Relaxed structures from a DFT study of Sn on As's site at the antiphase boundary on (110) in InAs (F-43m)

They can include metastable forms and reference structures, such as a clean host or a free molecule. Learned potentials proposed many of the starting structures, and made any amorphous part.

A guest at one site (As63In64Sn, charge -1), relaxed in r2SCAN:
128
Lattice="8.6396 -6.1091 0 8.6396 6.1091 0 0 0 34.6394" pbc="T T T"
As 4.319 -1.243 0.993
As 8.647 -1.226 0.994
As 12.952 -1.226 0.994
As 8.641 4.866 0.993
In 6.491 -2.752 1.073
In 10.8 -2.769 1.058
In 10.8 3.34 1.076
In 6.469 3.357 1.073
In 8.618 0.319 3.147
In 12.982 0.319 3.146
In 8.662 -5.825 3.157
As 6.512 -4.29 3.216
As 10.8 -4.271 3.214
In 4.298 0.284 3.157
As 6.448 1.819 3.216
As 10.8 1.817 3.234
As 4.346 -1.264 5.286
As 8.629 -1.189 5.284
As 12.969 -1.189 5.284
As 8.614 4.845 5.286
In 6.507 -2.757 5.394
In 10.799 -2.7 5.384
In 6.452 3.352 5.394
In 10.8 3.371 5.405
In 8.567 -6.004 7.548
As 6.434 -4.409 7.533
In 4.395 0.106 7.549
As 6.528 1.701 7.533
As 10.801 1.718 7.533
Sn 10.801 -4.403 7.562
In 8.665 0.125 7.584
In 12.936 0.124 7.584
In 4.373 -1.707 9.625
In 8.587 4.403 9.624
As 6.515 -3.293 9.722
In 8.651 -1.673 9.697
In 12.948 -1.674 9.697
As 6.445 2.816 9.722
As 10.8 2.872 9.7
As 10.799 -3.186 9.883
In 10.8 1.216 11.821
As 4.298 -0.336 11.914
As 8.621 -0.28 11.95
As 12.979 -0.28 11.95
In 2.161 1.222 11.896
In 6.441 1.193 11.854
In 15.16 1.193 11.854
As 8.663 5.773 11.914
As 6.491 -3.339 14.004
As 6.469 2.771 14.004
As 10.8 2.754 14.003
As 10.8 -3.343 14.059
In 4.318 -1.827 14.072
In 8.647 -1.809 14.087
In 12.954 -1.809 14.087
In 8.643 4.282 14.072
As 4.321 -0.293 16.235
As 8.637 -0.281 16.247
As 12.963 -0.281 16.247
In 2.161 1.235 16.195
In 6.474 1.242 16.158
In 10.8 1.239 16.163
In 15.126 1.243 16.158
As 8.64 5.816 16.235
As 6.483 -3.342 18.331
As 6.478 2.767 18.331
As 10.8 2.77 18.33
As 10.8 -3.337 18.351
In 4.323 -1.814 18.392
In 8.639 -1.811 18.399
In 12.961 -1.811 18.399
In 8.638 4.295 18.392
In 2.161 1.237 20.486
In 6.479 1.238 20.474
In 10.8 1.24 20.473
In 15.121 1.238 20.474
As 4.321 -0.289 20.565
As 8.64 -0.285 20.569
As 12.96 -0.285 20.569
As 8.64 5.82 20.565
As 6.481 -3.36 22.635
As 10.8 -3.359 22.641
As 6.479 2.749 22.635
As 10.8 2.75 22.634
In 4.321 -1.842 22.716
In 8.64 -1.84 22.718
In 12.96 -1.84 22.718
In 8.639 4.267 22.716
As 4.32 -0.196 24.849
As 8.64 -0.194 24.849
As 12.96 -0.194 24.849
As 8.64 5.913 24.849
In 2.16 1.383 24.901
In 6.479 1.385 24.898
In 10.8 1.385 24.898
In 15.121 1.385 24.898
In 6.481 -2.906 26.979
In 10.8 -2.905 26.978
As 4.321 -1.328 27.026
As 8.64 -1.326 27.027
As 12.96 -1.326 27.026
In 6.479 3.203 26.979
In 10.8 3.203 26.98
As 8.64 4.782 27.026
In 8.64 -5.791 29.16
As 6.481 -4.271 29.24
As 10.8 -4.273 29.236
In 4.321 0.318 29.16
In 8.64 0.32 29.16
In 12.96 0.32 29.16
As 6.479 1.838 29.24
As 10.8 1.838 29.241
As 4.322 -1.236 31.309
As 8.64 -1.234 31.308
As 12.96 -1.234 31.308
As 8.638 4.873 31.308
In 6.482 -2.762 31.403
In 10.8 -2.759 31.394
In 6.478 3.347 31.403
In 10.8 3.351 31.403
In 8.641 -5.821 33.482
As 6.483 -4.289 33.546
As 10.8 -4.293 33.528
In 4.319 0.288 33.483
In 8.639 0.294 33.479
In 12.961 0.294 33.479
As 6.477 1.82 33.546
As 10.8 1.818 33.541

A guest at one site (As63In64Sn, charge -1), relaxed in r2SCAN:
128
Lattice="8.6396 -6.1091 0 8.6396 6.1091 0 0 0 34.6394" pbc="T T T"
As 8.641 -1.238 0.94
As 4.352 -1.241 0.975
As 12.929 -1.241 0.975
As 8.641 4.87 0.998
In 6.496 -2.782 1.08
In 10.785 -2.782 1.08
In 6.46 3.368 1.066
In 10.822 3.368 1.066
In 4.343 0.266 3.144
In 8.64 0.323 3.077
In 12.938 0.266 3.144
In 8.64 -5.808 3.156
As 6.449 -4.329 3.225
As 10.832 -4.329 3.224
As 6.472 1.841 3.205
As 10.809 1.84 3.204
As 4.285 -1.244 5.31
Sn 8.64 -1.209 5.324
As 12.995 -1.244 5.31
As 8.64 4.884 5.309
In 6.427 -2.794 5.415
In 10.854 -2.794 5.414
In 6.5 3.359 5.397
In 10.78 3.358 5.397
In 8.64 -5.971 7.572
As 6.441 -4.446 7.558
As 10.839 -4.447 7.558
In 4.364 0.11 7.581
In 12.916 0.11 7.581
In 8.64 0.223 7.64
As 6.48 1.753 7.582
As 10.8 1.753 7.582
As 6.501 -3.279 9.717
As 10.778 -3.278 9.717
In 4.369 -1.678 9.679
In 8.64 -1.652 9.661
In 12.912 -1.678 9.679
In 8.64 4.44 9.667
As 6.452 2.898 9.751
As 10.828 2.898 9.75
In 2.159 1.204 11.844
In 6.489 1.221 11.847
In 10.791 1.221 11.847
In 15.121 1.204 11.844
As 4.332 -0.297 11.941
As 12.948 -0.297 11.941
As 8.64 5.798 11.944
As 8.64 -0.311 11.956
As 6.482 -3.344 14.006
As 10.798 -3.344 14.007
As 6.479 2.771 14.014
As 10.801 2.771 14.014
In 4.324 -1.815 14.086
In 8.64 -1.813 14.104
In 12.955 -1.815 14.086
In 8.64 4.292 14.095
As 4.321 -0.285 16.243
As 12.959 -0.285 16.243
In 2.162 1.243 16.164
In 6.479 1.243 16.168
In 10.801 1.243 16.168
In 15.118 1.243 16.164
As 8.64 5.828 16.246
As 8.64 -0.281 16.256
As 6.48 -3.339 18.331
As 10.8 -3.339 18.331
As 6.48 2.772 18.333
As 10.8 2.772 18.333
In 4.321 -1.811 18.399
In 8.64 -1.812 18.406
In 12.959 -1.811 18.399
In 8.64 4.299 18.399
In 2.161 1.239 20.475
In 6.48 1.241 20.476
In 10.8 1.241 20.476
In 15.119 1.239 20.475
As 4.321 -0.285 20.566
As 8.64 -0.284 20.569
As 12.959 -0.285 20.566
As 8.64 5.824 20.567
As 6.48 -3.36 22.633
As 10.8 -3.36 22.633
As 6.48 2.751 22.633
As 10.801 2.751 22.633
In 4.321 -1.841 22.718
In 8.64 -1.842 22.716
In 12.959 -1.841 22.718
In 8.64 4.269 22.718
As 4.321 -0.194 24.846
As 8.64 -0.195 24.839
As 12.959 -0.194 24.846
As 8.64 5.914 24.846
In 2.161 1.385 24.898
In 6.482 1.385 24.897
In 10.799 1.385 24.897
In 15.12 1.385 24.898
In 6.481 -2.907 26.98
In 10.8 -2.907 26.98
As 4.321 -1.328 27.021
As 8.64 -1.326 27.016
As 12.96 -1.328 27.022
In 6.481 3.204 26.978
In 10.8 3.204 26.978
As 8.64 4.783 27.023
In 8.64 0.321 29.143
In 8.64 -5.789 29.159
As 6.478 -4.275 29.236
As 10.803 -4.275 29.236
In 4.323 0.316 29.158
In 12.958 0.316 29.158
As 6.48 1.838 29.236
As 10.801 1.838 29.236
As 4.325 -1.236 31.306
As 8.641 -1.244 31.274
As 12.956 -1.236 31.306
As 8.641 4.872 31.302
In 6.481 -2.767 31.402
In 10.8 -2.767 31.402
In 6.479 3.351 31.398
In 10.802 3.351 31.398
In 8.641 0.283 33.44
In 8.641 -5.828 33.48
As 6.481 -4.302 33.539
As 10.8 -4.302 33.539
In 4.333 0.3 33.474
In 12.948 0.3 33.474
As 6.49 1.826 33.538
As 10.792 1.826 33.538

A guest at one site (As63In64Sn, charge -1), relaxed in r2SCAN:
128
Lattice="8.6396 -6.1091 0 8.6396 6.1091 0 0 0 34.6394" pbc="T T T"
In 10.8 -2.727 1.042
As 4.356 -1.29 0.978
As 8.632 -1.209 0.972
As 12.969 -1.209 0.972
As 8.605 4.819 0.979
In 6.514 -2.795 1.063
In 6.447 3.315 1.063
In 10.8 3.348 1.074
In 8.576 -5.884 3.148
In 4.384 0.224 3.148
As 6.453 -4.31 3.238
In 8.655 0.293 3.151
In 12.945 0.292 3.151
As 6.507 1.799 3.238
As 10.801 1.82 3.24
Sn 10.801 -4.321 3.267
As 4.359 -1.27 5.332
As 8.624 -1.183 5.342
As 12.977 -1.184 5.343
As 8.602 4.839 5.332
In 6.51 -2.772 5.412
In 6.45 3.337 5.412
In 10.8 3.377 5.396
In 10.8 -2.68 5.455
As 10.8 1.724 7.545
In 8.671 -5.965 7.564
As 6.508 -4.395 7.569
As 10.8 -4.342 7.573
In 4.29 0.145 7.564
In 8.624 0.166 7.591
In 12.977 0.167 7.591
As 6.453 1.714 7.569
As 6.491 -3.235 9.729
In 4.314 -1.67 9.65
In 8.656 -1.664 9.669
In 12.944 -1.664 9.668
As 6.47 2.874 9.729
As 10.8 2.853 9.724
In 8.647 4.439 9.65
As 10.8 -3.258 9.772
In 6.475 1.218 11.842
In 10.8 1.211 11.847
In 15.126 1.218 11.842
As 4.322 -0.312 11.932
As 8.637 -0.298 11.941
As 12.964 -0.299 11.941
In 2.161 1.205 11.873
As 8.639 5.798 11.932
As 6.483 -3.343 14.008
As 10.8 -3.339 14.022
As 6.478 2.766 14.008
As 10.8 2.77 14.005
In 4.324 -1.817 14.085
In 8.639 -1.814 14.089
In 12.961 -1.813 14.089
In 8.637 4.292 14.085
As 4.32 -0.286 16.24
As 8.64 -0.283 16.242
As 12.96 -0.283 16.242
In 2.161 1.242 16.173
In 6.479 1.241 16.166
In 10.8 1.244 16.163
In 15.122 1.241 16.166
As 8.641 5.823 16.24
As 6.481 -3.339 18.329
As 10.8 -3.338 18.333
As 6.48 2.77 18.329
As 10.8 2.77 18.328
In 4.321 -1.813 18.398
In 8.64 -1.811 18.399
In 12.96 -1.811 18.399
In 8.64 4.296 18.398
In 2.161 1.237 20.475
In 6.48 1.239 20.475
In 10.8 1.239 20.474
In 15.121 1.239 20.475
As 4.321 -0.288 20.563
As 8.64 -0.286 20.564
As 12.96 -0.286 20.564
As 8.64 5.821 20.563
As 6.481 -3.361 22.631
As 10.8 -3.36 22.628
As 6.48 2.749 22.631
As 10.8 2.749 22.631
In 4.321 -1.843 22.718
In 8.641 -1.842 22.717
In 12.96 -1.842 22.717
In 8.64 4.266 22.718
As 4.321 -0.197 24.843
As 8.64 -0.194 24.842
As 12.961 -0.194 24.842
As 8.64 5.912 24.843
In 2.161 1.383 24.893
In 6.479 1.384 24.898
In 10.8 1.385 24.898
In 15.121 1.384 24.898
In 6.482 -2.908 26.979
In 10.8 -2.903 26.966
As 4.322 -1.329 27.02
As 8.64 -1.326 27.018
As 12.961 -1.326 27.018
In 6.479 3.201 26.979
In 10.8 3.205 26.979
As 8.639 4.78 27.02
In 8.641 -5.795 29.161
As 6.484 -4.273 29.236
As 10.8 -4.276 29.215
In 4.32 0.314 29.161
In 8.639 0.32 29.157
In 12.961 0.32 29.157
As 6.477 1.836 29.236
As 10.8 1.834 29.231
As 4.319 -1.247 31.302
As 8.649 -1.229 31.301
As 12.952 -1.229 31.302
As 8.642 4.862 31.301
In 6.492 -2.753 31.396
In 10.8 -2.772 31.379
In 10.8 3.338 31.4
In 6.468 3.357 31.396
In 8.66 -5.838 33.484
As 6.515 -4.298 33.52
As 10.8 -4.285 33.516
In 4.301 0.272 33.484
In 8.619 0.312 33.47
In 12.982 0.313 33.47
As 6.447 1.811 33.52
As 10.8 1.813 33.542

A guest at one site (As63In64Sn, charge -1), relaxed in r2SCAN:
128
Lattice="8.6396 -6.1091 0 8.6396 6.1091 0 0 0 34.6394" pbc="T T T"
As 4.291 -1.257 1.005
As 12.993 -1.257 1.005
Sn 8.643 -1.248 0.992
As 8.642 4.875 1.007
In 6.426 -2.821 1.083
In 10.86 -2.822 1.084
In 6.501 3.342 1.075
In 10.784 3.341 1.076
In 8.639 -5.811 3.157
In 4.351 0.264 3.164
In 8.638 0.342 3.203
In 12.929 0.264 3.164
As 6.446 -4.339 3.268
As 10.834 -4.34 3.269
As 10.811 1.848 3.276
As 6.467 1.85 3.276
As 4.356 -1.221 5.344
As 12.923 -1.221 5.343
As 8.64 4.886 5.321
In 6.502 -2.751 5.394
In 10.778 -2.751 5.393
As 8.64 -1.203 5.359
In 6.455 3.398 5.41
In 10.824 3.398 5.409
As 6.48 -4.39 7.545
As 10.796 -4.39 7.544
As 10.792 1.741 7.55
In 8.639 -5.968 7.576
In 4.331 0.161 7.584
In 8.639 0.15 7.61
In 12.945 0.161 7.584
As 6.485 1.74 7.55
As 6.479 -3.253 9.719
As 10.798 -3.253 9.72
In 4.323 -1.667 9.659
In 8.639 -1.671 9.68
In 12.954 -1.667 9.659
As 6.477 2.867 9.728
As 10.8 2.867 9.729
In 8.639 4.441 9.664
In 2.16 1.212 11.842
In 6.478 1.213 11.844
In 10.798 1.213 11.844
In 15.116 1.212 11.842
As 4.32 -0.307 11.934
As 8.638 -0.305 11.947
As 12.957 -0.307 11.934
As 8.638 5.806 11.934
As 6.479 -3.344 14.003
As 10.799 -3.344 14.003
As 6.478 2.768 14.004
As 10.799 2.768 14.003
In 4.32 -1.817 14.087
In 8.639 -1.818 14.094
In 12.957 -1.817 14.087
In 8.638 4.293 14.086
As 4.32 -0.286 16.238
As 8.639 -0.285 16.241
As 12.958 -0.286 16.238
In 2.16 1.24 16.163
In 6.479 1.241 16.164
In 10.799 1.242 16.163
In 15.118 1.24 16.163
As 8.639 5.823 16.237
As 6.48 -3.342 18.325
As 10.799 -3.342 18.325
As 6.479 2.769 18.325
As 10.8 2.769 18.325
In 4.321 -1.814 18.397
In 8.639 -1.815 18.397
In 12.958 -1.814 18.397
In 8.639 4.296 18.397
In 2.161 1.236 20.474
In 6.48 1.238 20.473
In 10.8 1.238 20.473
In 15.119 1.236 20.474
As 4.321 -0.289 20.56
As 8.64 -0.287 20.556
As 12.958 -0.289 20.56
As 8.64 5.821 20.56
As 6.48 -3.363 22.628
As 10.801 -3.363 22.628
As 6.48 2.75 22.627
As 10.801 2.75 22.627
In 4.322 -1.843 22.717
In 8.64 -1.845 22.707
In 12.959 -1.843 22.717
In 8.64 4.267 22.717
As 4.323 -0.196 24.839
As 8.641 -0.195 24.82
As 12.959 -0.196 24.839
As 8.641 5.917 24.839
In 2.163 1.385 24.9
In 6.482 1.385 24.895
In 10.8 1.385 24.895
In 15.119 1.385 24.9
In 6.484 -2.907 26.983
In 10.799 -2.907 26.983
As 4.325 -1.326 27.017
As 8.641 -1.324 26.995
As 12.958 -1.326 27.017
In 6.479 3.206 26.976
In 10.803 3.205 26.976
As 8.641 4.779 27.012
In 8.642 0.316 29.128
In 8.642 -5.8 29.159
As 6.483 -4.284 29.232
As 10.801 -4.284 29.233
In 4.336 0.328 29.154
In 12.948 0.328 29.154
As 6.49 1.849 29.234
As 10.794 1.848 29.234
As 4.358 -1.24 31.284
As 8.642 -1.236 31.254
As 12.927 -1.24 31.284
As 8.642 4.873 31.309
In 6.5 -2.781 31.408
In 10.785 -2.781 31.408
In 6.459 3.376 31.394
In 10.826 3.377 31.393
In 8.642 0.328 33.407
In 8.642 -5.812 33.485
As 6.447 -4.337 33.535
As 10.837 -4.336 33.535
In 4.351 0.264 33.47
In 12.932 0.264 33.47
As 6.474 1.847 33.518
As 10.809 1.847 33.518
